Relaxed structures from a DFT study of the reaction PH2* → PH* + H* (decomposition of an adsorbed fragment; the group's H moves to a surface Si atom that is two bonds from its site, and its P atom bonds to a surface Si atom that is bonded to its site) at the two atoms of one dimer (Si-PH2 and Si-H) on otherwise clean Si(001)-2×1, with one Ge atom just under the site

They can include metastable forms and reference structures, such as a clean host or a free molecule. Learned potentials proposed many of the starting structures, and made any amorphous part.

A slab (GeH35PSi111), relaxed in r2SCAN+rVV10 with the first 64 atoms held:
148
Lattice="15.3748 0 0 0 15.3748 0 0 0 25" pbc="T T F"
H 1.922 0.789 6
H 5.766 0.789 6
H 9.609 0.789 6
H 13.453 0.789 6
H 1.922 3.055 6
H 5.766 3.055 6
H 9.609 3.055 6
H 13.453 3.055 6
H 1.922 4.633 6
H 5.766 4.633 6
H 9.609 4.633 6
H 13.453 4.633 6
H 1.922 6.899 6
H 5.766 6.899 6
H 9.609 6.899 6
H 13.453 6.899 6
H 1.922 8.476 6
H 5.766 8.476 6
H 9.609 8.476 6
H 13.453 8.476 6
H 1.922 10.742 6
H 5.766 10.742 6
H 9.609 10.742 6
H 13.453 10.742 6
H 1.922 12.32 6
H 5.766 12.32 6
H 9.609 12.32 6
H 13.453 12.32 6
H 1.922 14.586 6
H 5.766 14.586 6
H 9.609 14.586 6
H 13.453 14.586 6
Si 1.922 1.922 6.968
Si 5.766 1.922 6.968
Si 9.609 1.922 6.968
Si 13.453 1.922 6.968
Si 1.922 5.766 6.968
Si 5.766 5.766 6.968
Si 9.609 5.766 6.968
Si 13.453 5.766 6.968
Si 1.922 9.609 6.968
Si 5.766 9.609 6.968
Si 9.609 9.609 6.968
Si 13.453 9.609 6.968
Si 1.922 13.453 6.968
Si 5.766 13.453 6.968
Si 9.609 13.453 6.968
Si 13.453 13.453 6.968
Si 0 1.922 8.327
Si 3.844 1.922 8.327
Si 7.687 1.922 8.327
Si 11.531 1.922 8.327
Si 0 5.766 8.327
Si 3.844 5.766 8.327
Si 7.687 5.766 8.327
Si 11.531 5.766 8.327
Si 0 9.609 8.327
Si 3.844 9.609 8.327
Si 7.687 9.609 8.327
Si 11.531 9.609 8.327
Si 0 13.453 8.327
Si 3.844 13.453 8.327
Si 7.687 13.453 8.327
Si 11.531 13.453 8.327
Si 15.344 -0.001 9.691
Si 3.866 3.846 9.696
Si 15.305 3.843 9.683
Si 7.63 3.85 9.701
Si 11.522 3.853 9.707
Si 3.894 7.679 9.666
Si 7.667 7.682 9.675
Si 11.613 7.673 9.662
Si 15.364 7.685 9.682
Si 3.857 11.539 9.674
Si 7.636 11.533 9.675
Si 11.579 11.548 9.662
Si 15.325 11.535 9.676
Si 3.908 15.373 9.691
Si 7.669 15.372 9.698
Si 11.562 15.365 9.71
Si 1.945 0.001 10.94
Si 1.886 3.841 10.939
Si 9.656 7.648 10.895
Si 1.954 7.686 10.941
Si 1.899 11.531 10.942
Si 9.616 11.573 10.895
Si 9.561 3.878 11.012
Si 9.606 15.348 11.009
Si 13.415 3.841 11.144
Si 5.77 7.662 11.106
Si 13.489 7.681 11.131
Si 13.447 11.546 11.127
Si 5.735 11.552 11.113
Si 5.745 3.852 11.168
Si 5.797 15.372 11.162
Si 13.462 15.368 11.156
Si 9.747 9.61 12.084
Si 1.914 1.921 12.27
Si 9.589 1.926 12.305
Si 1.903 5.763 12.265
Si 9.553 5.823 12.349
Si 1.952 9.608 12.269
Si 1.915 13.454 12.267
Si 5.733 9.604 12.446
Si 9.586 13.404 12.35
Si 13.508 9.615 12.506
Si 5.765 1.923 12.573
Si 13.441 1.921 12.56
Si 5.742 5.784 12.579
Si 13.45 5.766 12.551
Si 5.766 13.439 12.575
Si 13.433 13.446 12.572
Si 7.874 9.604 13.389
Si 11.466 9.619 13.688
Si 3.727 1.816 13.809
Si 11.415 1.82 13.825
Si 0.098 2.024 13.806
Si 7.786 2.016 13.849
Si 0.098 5.654 13.809
Si 11.422 5.828 13.809
Si 3.71 5.877 13.801
Si 3.77 9.5 13.808
Si 0.132 9.716 13.79
Si 0.101 13.339 13.804
Si 11.396 13.478 13.84
Si 3.727 13.564 13.801
Si 7.748 13.301 13.925
Ge 7.745 5.826 13.984
Si 2.839 3.845 14.542
Si 0.997 7.684 14.532
Si 2.868 11.526 14.534
Si 0.984 15.369 14.539
Si 10.5 3.828 14.577
Si 8.679 15.352 14.591
Si 10.801 7.78 14.984
Si 8.41 8.001 14.988
Si 8.458 11.223 14.959
Si 10.846 11.481 14.97
Si 10.898 15.349 15.226
Si 3.208 -0.001 15.267
Si 0.615 3.838 15.267
Si 8.306 3.837 15.302
Si 3.219 7.689 15.265
Si 0.643 11.524 15.258
H 11.361 7.825 16.366
P 7.581 9.645 16.437
H 11.357 11.389 16.37
H 8.451 9.655 17.564
